Relaxed crystal structures

NpRhIn5 (P4/mmm), relaxed in r2SCAN:
{"group": "P4/mmm", "cell": {"a": 4.637, "c": 7.541}, "sites": [["Np", "1a", 0, 0, 0], ["Rh", "1b", 0, 0, 0.5], ["In", "1c", 0.5, 0.5, 0], ["In", "4i", 0, 0.5, 0.3034]]}

PtAuIn4 (P4/mmm), relaxed in r2SCAN:
{"group": "P4/mmm", "cell": {"a": 4.575, "c": 6.502}, "sites": [["Pt", "1a", 0, 0, 0], ["Au", "1d", 0.5, 0.5, 0.5], ["In", "4i", 0, 0.5, 0.242]]}

PtAuIn3Al (P4/nmm), relaxed in r2SCAN:
{"group": "P4/nmm", "origin": 1, "cell": {"a": 4.442, "c": 13.018}, "sites": [["Al", "2a", 0, 0, 0], ["Pt", "2c", 0, 0.5, 0.1], ["In", "4f", 0, 0, 0.232], ["Au", "2c", 0, 0.5, 0.6334], ["In", "2b", 0, 0, 0.5]]}

PtAgIn3Al (P4/nmm), relaxed in r2SCAN:
{"group": "P4/nmm", "origin": 1, "cell": {"a": 4.43, "c": 13.147}, "sites": [["Al", "2a", 0, 0, 0], ["Pt", "2c", 0, 0.5, 0.0995], ["In", "4f", 0, 0, 0.2307], ["Ag", "2c", 0, 0.5, 0.6346], ["In", "2b", 0, 0, 0.5]]}

Np2In5Sn (P4/mmm), relaxed in r2SCAN:
{"group": "P4/mmm", "cell": {"a": 6.51, "c": 4.755}, "sites": [["Np", "2f", 0, 0.5, 0], ["Sn", "1a", 0, 0, 0], ["In", "1c", 0.5, 0.5, 0], ["In", "4k", 0.2512, 0.2512, 0.5]]}

Np2In5Sn (Pbam), relaxed in r2SCAN:
{"group": "Pbam", "cell": {"a": 6.665, "b": 13.172, "c": 4.61}, "sites": [["Np", "4h", 0.2366, 0.122, 0.5], ["Sn", "2a", 0, 0, 0], ["In", "2c", 0, 0.5, 0], ["In", "4g", -0.0118, 0.2522, 0], ["In", "4h", 0.2371, 0.3715, 0.5]]}

Np2In5Bi (Pbam), relaxed in r2SCAN:
{"group": "Pbam", "cell": {"a": 6.735, "b": 13.312, "c": 4.66}, "sites": [["Np", "4h", 0.2333, 0.122, 0.5], ["Bi", "2a", 0, 0, 0], ["In", "2c", 0, 0.5, 0], ["In", "4g", -0.0169, 0.2545, 0], ["In", "4h", 0.2272, 0.3681, 0.5]]}

Np2In5Ga (Pbam), relaxed in r2SCAN:
{"group": "Pbam", "cell": {"a": 6.554, "b": 13.063, "c": 4.553}, "sites": [["Np", "4h", 0.2317, 0.1203, 0.5], ["Ga", "2a", 0, 0, 0], ["In", "2c", 0, 0.5, 0], ["In", "4g", -0.0159, 0.2486, 0], ["In", "4h", 0.2377, 0.3735, 0.5]]}

Pt3Ag3In8Al4 (P4/mmm), relaxed in r2SCAN:
{"group": "P4/mmm", "cell": {"a": 4.39, "c": 19.768}, "sites": [["Pt", "1a", 0, 0, 0], ["Al", "4i", 0, 0.5, 0.0709], ["Pt", "2h", 0.5, 0.5, 0.1372], ["In", "4i", 0, 0.5, 0.2258], ["Ag", "2g", 0, 0, 0.3165], ["In", "4i", 0, 0.5, 0.4078], ["Ag", "1d", 0.5, 0.5, 0.5]]}
